Relaxed structures: Ag(001) on BaO-ended BaZrO3(001) (cubic perovskite structure)

The metal film is strained to fit the substrate, and the learned potential PET-MAD placed it. DFT then relaxed the substrate's upper half and the film's two nearest planes, with the rest of the film rigid.

The substrate's slab alone (8 Ba, 24 O and 8 Zr atoms), relaxed in r2SCAN+rVV10:
40
Lattice="8.3866 0 0 0 8.3866 0 0 0 26.4755" pbc="T T F"
O 2.096 0 5.5
O 6.29 0 5.5
O 0 2.097 5.503
Zr 2.097 2.097 5.516
O 4.193 2.097 5.503
Zr 6.29 2.097 5.516
O 2.096 4.193 5.5
O 6.29 4.193 5.5
O 0 6.29 5.503
Zr 2.097 6.29 5.516
O 4.193 6.29 5.503
Zr 6.29 6.29 5.516
Ba 0 0 7.491
Ba 4.193 0 7.491
O 2.097 2.097 7.491
O 6.29 2.097 7.491
Ba 0 4.193 7.491
Ba 4.193 4.193 7.491
O 2.097 6.29 7.491
O 6.29 6.29 7.491
O 2.097 0 9.643
O 6.29 0 9.643
O 0 2.095 9.643
O 4.193 2.095 9.643
O 2.097 4.193 9.643
O 6.29 4.193 9.643
O 0 6.289 9.643
O 4.193 6.289 9.643
Zr 2.095 2.1 9.67
Zr 6.289 2.1 9.67
Zr 2.095 6.294 9.67
Zr 6.289 6.294 9.67
Ba 4.187 0.018 11.556
Ba 8.38 0.018 11.556
Ba 4.187 4.212 11.556
Ba 8.38 4.212 11.556
O 2.103 2.081 11.696
O 6.296 2.081 11.696
O 2.103 6.274 11.696
O 6.296 6.274 11.696

The strained film alone (36 Ag atoms), relaxed in r2SCAN+rVV10:
36
Lattice="8.3866 0 0 0 8.3866 0 0 0 26.4755" pbc="T T F"
Ag 2.647 1.418 13.67
Ag 5.442 1.418 13.67
Ag 8.238 1.418 13.67
Ag 2.647 4.214 13.67
Ag 5.442 4.214 13.67
Ag 8.238 4.214 13.67
Ag 2.647 7.009 13.67
Ag 5.442 7.009 13.67
Ag 8.238 7.009 13.67
Ag 1.25 0.021 15.767
Ag 4.045 0.021 15.767
Ag 6.84 0.021 15.767
Ag 1.25 2.816 15.767
Ag 4.045 2.816 15.767
Ag 6.84 2.816 15.767
Ag 1.25 5.612 15.767
Ag 4.045 5.612 15.767
Ag 6.84 5.612 15.767
Ag 2.649 1.421 17.884
Ag 5.444 1.421 17.884
Ag 8.24 1.421 17.884
Ag 2.649 4.216 17.884
Ag 5.444 4.216 17.884
Ag 8.24 4.216 17.884
Ag 2.649 7.012 17.884
Ag 5.444 7.012 17.884
Ag 8.24 7.012 17.884
Ag 1.251 0.023 19.922
Ag 4.047 0.023 19.922
Ag 6.842 0.023 19.922
Ag 1.251 2.818 19.922
Ag 4.047 2.818 19.922
Ag 6.842 2.818 19.922
Ag 1.251 5.614 19.922
Ag 4.047 5.614 19.922
Ag 6.842 5.614 19.922
